Relaxed crystal structures

FeNi2Au (P4/nmm), relaxed in r2SCAN:
{"group": "P4/nmm", "origin": 2, "cell": {"a": 2.919, "c": 11.87}, "sites": [["Fe", "2c", 0.25, 0.25, 0.0618], ["Ni", "2c", 0.25, 0.25, 0.5502], ["Ni", "2c", 0.25, 0.25, 0.8335], ["Au", "2c", 0.25, 0.25, 0.3099]]}

FeNi2Au (P4/mmm), relaxed in r2SCAN:
{"group": "P4/mmm", "cell": {"a": 3.777, "c": 3.564}, "sites": [["Fe", "1a", 0, 0, 0], ["Au", "1c", 0.5, 0.5, 0], ["Ni", "2e", 0, 0.5, 0.5]]}

FeNi2Au (P-1), relaxed in r2SCAN:
{"group": "P-1", "cell": {"a": 5.002, "b": 4.973, "c": 28.501, "alpha": 85.31, "beta": 94.87, "gamma": 120.14}, "sites": [["Fe", "1a", 0, 0, 0], ["Fe", "1d", 0.5, 0, 0], ["Ni", "1c", 0, 0.5, 0], ["Ni", "1e", 0.5, 0.5, 0], ["Fe", "2i", 0.3537, 0.6371, 0.0723], ["Ni", "2i", 0.8549, 0.6412, 0.0715], ["Ni", "2i", 0.3528, 0.1395, 0.072], ["Ni", "2i", 0.8562, 0.1393, 0.0721], ["Fe", "2i", 0.7119, 0.2856, 0.1436], ["Ni", "2i", 0.213, 0.2865, 0.1438], ["Ni", "2i", 0.7122, 0.785, 0.1434], ["Ni", "2i", 0.2114, 0.7854, 0.1429], ["Fe", "2i", 0.0737, -0.066, 0.2146], ["Ni", "2i", 0.5656, -0.0726, 0.2146], ["Ni", "2i", 0.0721, 0.4354, 0.2149], ["Ni", "2i", 0.5712, 0.4329, 0.216], ["Fe", "2i", 0.422, 0.5605, 0.2882], ["Fe", "2i", 0.922, 0.5592, 0.2904], ["Ni", "2i", 0.4223, 0.0605, 0.2862], ["Ni", "2i", 0.9174, 0.0616, 0.2821], ["Au", "2i", 0.2891, 0.7053, 0.3693], ["Au", "2i", -0.0458, 0.0347, 0.3713], ["Au", "2i", 0.6165, 0.3653, 0.3696], ["Au", "2i", 0.3191, 0.0114, 0.4572], ["Au", "2i", 0.6509, 0.6773, 0.4567], ["Au", "2i", -0.0146, 0.3464, 0.4565]]}

FeNi2Au (P-1), relaxed in r2SCAN:
{"group": "P-1", "cell": {"a": 4.965, "b": 4.961, "c": 47.791, "alpha": 91.12, "beta": 87.89, "gamma": 120.04}, "sites": [["Fe", "2i", 0.6593, 0.3336, 0.0213], ["Ni", "2i", 0.1593, 0.3336, 0.0213], ["Ni", "2i", 0.6593, 0.8336, 0.0213], ["Ni", "2i", 0.1593, 0.8336, 0.0213], ["Fe", "2i", 0.9779, 0.0008, 0.0638], ["Ni", "2i", 0.4779, 0.0008, 0.0638], ["Ni", "2i", 0.9779, 0.5008, 0.0638], ["Ni", "2i", 0.4779, 0.5008, 0.0638], ["Fe", "2i", 0.2964, 0.668, 0.1063], ["Ni", "2i", 0.7966, 0.6682, 0.1063], ["Ni", "2i", 0.2964, 0.168, 0.1063], ["Ni", "2i", 0.7966, 0.168, 0.1063], ["Fe", "2i", 0.6152, 0.3351, 0.1488], ["Ni", "2i", 0.1145, 0.3347, 0.1488], ["Ni", "2i", 0.615, 0.8353, 0.1488], ["Ni", "2i", 0.115, 0.8351, 0.1489], ["Fe", "2i", 0.9331, 0.0021, 0.1916], ["Ni", "2i", 0.4343, 0.0028, 0.1913], ["Ni", "2i", 0.9333, 0.5018, 0.1914], ["Ni", "2i", 0.4336, 0.502, 0.1911], ["Fe", "2i", 0.2577, 0.6741, 0.2336], ["Ni", "2i", 0.7497, 0.6665, 0.2338], ["Ni", "2i", 0.2559, 0.1743, 0.2337], ["Ni", "2i", 0.7542, 0.1731, 0.2345], ["Fe", "2i", 0.5657, 0.3251, 0.2776], ["Fe", "2i", 0.0653, 0.325, 0.2785], ["Ni", "2i", 0.5663, 0.825, 0.2766], ["Ni", "2i", 0.064, 0.8262, 0.2744], ["Fe", "2i", 0.0605, 0.826, 0.3226], ["Au", "2i", 0.3908, 0.4956, 0.3251], ["Au", "2i", 0.7191, 0.1567, 0.3253], ["Au", "2i", 0.3743, 0.8266, 0.3751], ["Au", "2i", 0.7128, 0.5033, 0.375], ["Au", "2i", 0.0365, 0.1511, 0.3749], ["Fe", "2i", 0.6978, 0.8295, 0.4249], ["Au", "2i", 0.0289, 0.4951, 0.4247], ["Au", "2i", 0.3625, 0.163, 0.4246], ["Au", "2i", 0.0044, 0.8316, 0.4743], ["Au", "2i", 0.3482, 0.5037, 0.4742], ["Au", "2i", 0.6763, 0.1604, 0.4742]]}

FeNi2Au (Immm), relaxed in r2SCAN:
{"group": "Immm", "cell": {"a": 3.523, "b": 3.523, "c": 147.941}, "sites": [["Ni", "2a", 0, 0, 0], ["Ni", "2c", 0.5, 0.5, 0], ["Fe", "4j", 0.5, 0, 0.0118], ["Ni", "4j", 0, 0.5, 0.0118], ["Ni", "4i", 0, 0, 0.0237], ["Ni", "4i", 0.5, 0.5, 0.0237], ["Fe", "4j", 0.5, 0, 0.0355], ["Ni", "4j", 0, 0.5, 0.0355], ["Ni", "4i", 0, 0, 0.0474], ["Ni", "4i", 0.5, 0.5, 0.0474], ["Fe", "4j", 0.5, 0, 0.0592], ["Ni", "4j", 0, 0.5, 0.0592], ["Ni", "4i", 0, 0, 0.071], ["Ni", "4i", 0.5, 0.5, 0.071], ["Fe", "4j", 0.5, 0, 0.0829], ["Ni", "4j", 0, 0.5, 0.0829], ["Ni", "4i", 0, 0, 0.0947], ["Ni", "4i", 0.5, 0.5, 0.0947], ["Fe", "4j", 0.5, 0, 0.1066], ["Ni", "4j", 0, 0.5, 0.1064], ["Ni", "4i", 0, 0, 0.1183], ["Ni", "4i", 0.5, 0.5, 0.1183], ["Fe", "4j", 0.5, 0, 0.1305], ["Fe", "4j", 0, 0.5, 0.1305], ["Ni", "4i", 0, 0, 0.1426], ["Ni", "4i", 0.5, 0.5, 0.1426], ["Fe", "4j", 0.5, 0, 0.1544], ["Fe", "4j", 0, 0.5, 0.1545], ["Au", "4i", 0, 0, 0.1678], ["Au", "4i", 0.5, 0.5, 0.1772], ["Au", "4i", 0, 0, 0.1871], ["Au", "4i", 0.5, 0.5, 0.1967], ["Au", "4i", 0, 0, 0.2064], ["Au", "4i", 0.5, 0.5, 0.2161], ["Au", "4i", 0, 0, 0.2258], ["Au", "4i", 0.5, 0.5, 0.2355], ["Au", "4i", 0, 0, 0.2452]]}

FeNi2Au (I4/mmm), relaxed in r2SCAN:
{"group": "I4/mmm", "cell": {"a": 3.519, "c": 164.346}, "sites": [["Ni", "4c", 0, 0.5, 0], ["Fe", "4e", 0, 0, 0.0109], ["Fe", "4e", 0.5, 0.5, 0.0109], ["Ni", "8g", 0, 0.5, 0.0217], ["Fe", "4e", 0, 0, 0.0325], ["Fe", "4e", 0.5, 0.5, 0.0325], ["Ni", "8g", 0, 0.5, 0.0435], ["Fe", "4e", 0, 0, 0.054], ["Ni", "4e", 0.5, 0.5, 0.0542], ["Ni", "8g", 0, 0.5, 0.0648], ["Fe", "4e", 0, 0, 0.0754], ["Ni", "4e", 0.5, 0.5, 0.0755], ["Ni", "8g", 0, 0.5, 0.0861], ["Fe", "4e", 0, 0, 0.0968], ["Ni", "4e", 0.5, 0.5, 0.0968], ["Ni", "8g", 0, 0.5, 0.1075], ["Fe", "4e", 0, 0, 0.1182], ["Ni", "4e", 0.5, 0.5, 0.1182], ["Ni", "8g", 0, 0.5, 0.1288], ["Fe", "4e", 0, 0, 0.1395], ["Ni", "4e", 0.5, 0.5, 0.1396], ["Ni", "8g", 0, 0.5, 0.1501], ["Fe", "4e", 0, 0, 0.1599], ["Au", "4e", 0.5, 0.5, 0.1661], ["Au", "4e", 0, 0, 0.1758], ["Au", "4e", 0.5, 0.5, 0.1843], ["Au", "4e", 0, 0, 0.1932], ["Au", "4e", 0.5, 0.5, 0.2018], ["Au", "4e", 0, 0, 0.2107], ["Au", "4e", 0.5, 0.5, 0.2194], ["Au", "4e", 0, 0, 0.2282], ["Au", "4e", 0.5, 0.5, 0.2369], ["Au", "4e", 0, 0, 0.2456]]}

FeNi2Au (Cmcm), relaxed in r2SCAN:
{"group": "Cmcm", "cell": {"a": 3.52, "b": 164.524, "c": 3.521}, "sites": [["Fe", "4c", 0, 0.0056, 0.25], ["Fe", "4c", 0, 0.0268, 0.25], ["Fe", "4c", 0, 0.0481, 0.25], ["Fe", "4c", 0, 0.0695, 0.25], ["Fe", "4c", 0, 0.0908, 0.25], ["Fe", "4c", 0, 0.1122, 0.25], ["Fe", "4c", 0, 0.1337, 0.25], ["Fe", "4c", 0, 0.1552, 0.25], ["Fe", "4c", 0, 0.3448, 0.25], ["Fe", "4c", 0, 0.3663, 0.25], ["Ni", "4c", 0, 0.388, 0.25], ["Ni", "4c", 0, 0.4092, 0.25], ["Ni", "4c", 0, 0.4306, 0.25], ["Ni", "4c", 0, 0.4519, 0.25], ["Ni", "4c", 0, 0.4732, 0.25], ["Ni", "4c", 0, 0.4945, 0.25], ["Ni", "4c", 0, 0.5162, 0.25], ["Ni", "4c", 0, 0.5375, 0.25], ["Ni", "4c", 0, 0.5588, 0.25], ["Ni", "4c", 0, 0.5801, 0.25], ["Ni", "4c", 0, 0.6014, 0.25], ["Ni", "4c", 0, 0.6227, 0.25], ["Ni", "4c", 0, 0.6445, 0.25], ["Ni", "4c", 0, 0.8555, 0.25], ["Ni", "4c", 0, 0.8773, 0.25], ["Ni", "4c", 0, 0.8986, 0.25], ["Ni", "4c", 0, 0.9199, 0.25], ["Ni", "4c", 0, 0.9412, 0.25], ["Ni", "4c", 0, 0.9625, 0.25], ["Ni", "4c", 0, 0.9838, 0.25], ["Au", "4c", 0, 0.6757, 0.25], ["Au", "4c", 0, 0.6933, 0.25], ["Au", "4c", 0, 0.7107, 0.25], ["Au", "4c", 0, 0.7282, 0.25], ["Au", "4c", 0, 0.7456, 0.25], ["Au", "4c", 0, 0.7631, 0.25], ["Au", "4c", 0, 0.7805, 0.25], ["Au", "4c", 0, 0.798, 0.25], ["Au", "4c", 0, 0.8154, 0.25], ["Au", "4c", 0, 0.8328, 0.25]]}

FeNi2Au (Pmc21), relaxed in r2SCAN:
{"group": "Pmc2_1", "cell": {"a": 4.084, "b": 23.311, "c": 4.264}, "sites": [["Fe", "2a", 0, 0.0294, 0], ["Fe", "2a", 0, 0.244, 0.046], ["Fe", "2b", 0.5, 0.1318, 0.6637], ["Fe", "2b", 0.5, 0.2462, 0.6149], ["Ni", "2a", 0, 0.0802, 0.5012], ["Ni", "2a", 0, 0.1354, 0.0106], ["Ni", "2a", 0, 0.1886, 0.5148], ["Ni", "2a", 0, 0.2972, 0.552], ["Ni", "2b", 0.5, 0.0259, 0.6604], ["Ni", "2b", 0.5, 0.082, 0.1627], ["Ni", "2b", 0.5, 0.1873, 0.1511], ["Ni", "2b", 0.5, 0.2965, 0.1071], ["Au", "2a", 0, 0.3691, 0.0702], ["Au", "2a", 0, 0.4568, 0.5766], ["Au", "2b", 0.5, 0.3693, 0.5862], ["Au", "2b", 0.5, 0.4567, 0.0801]]}
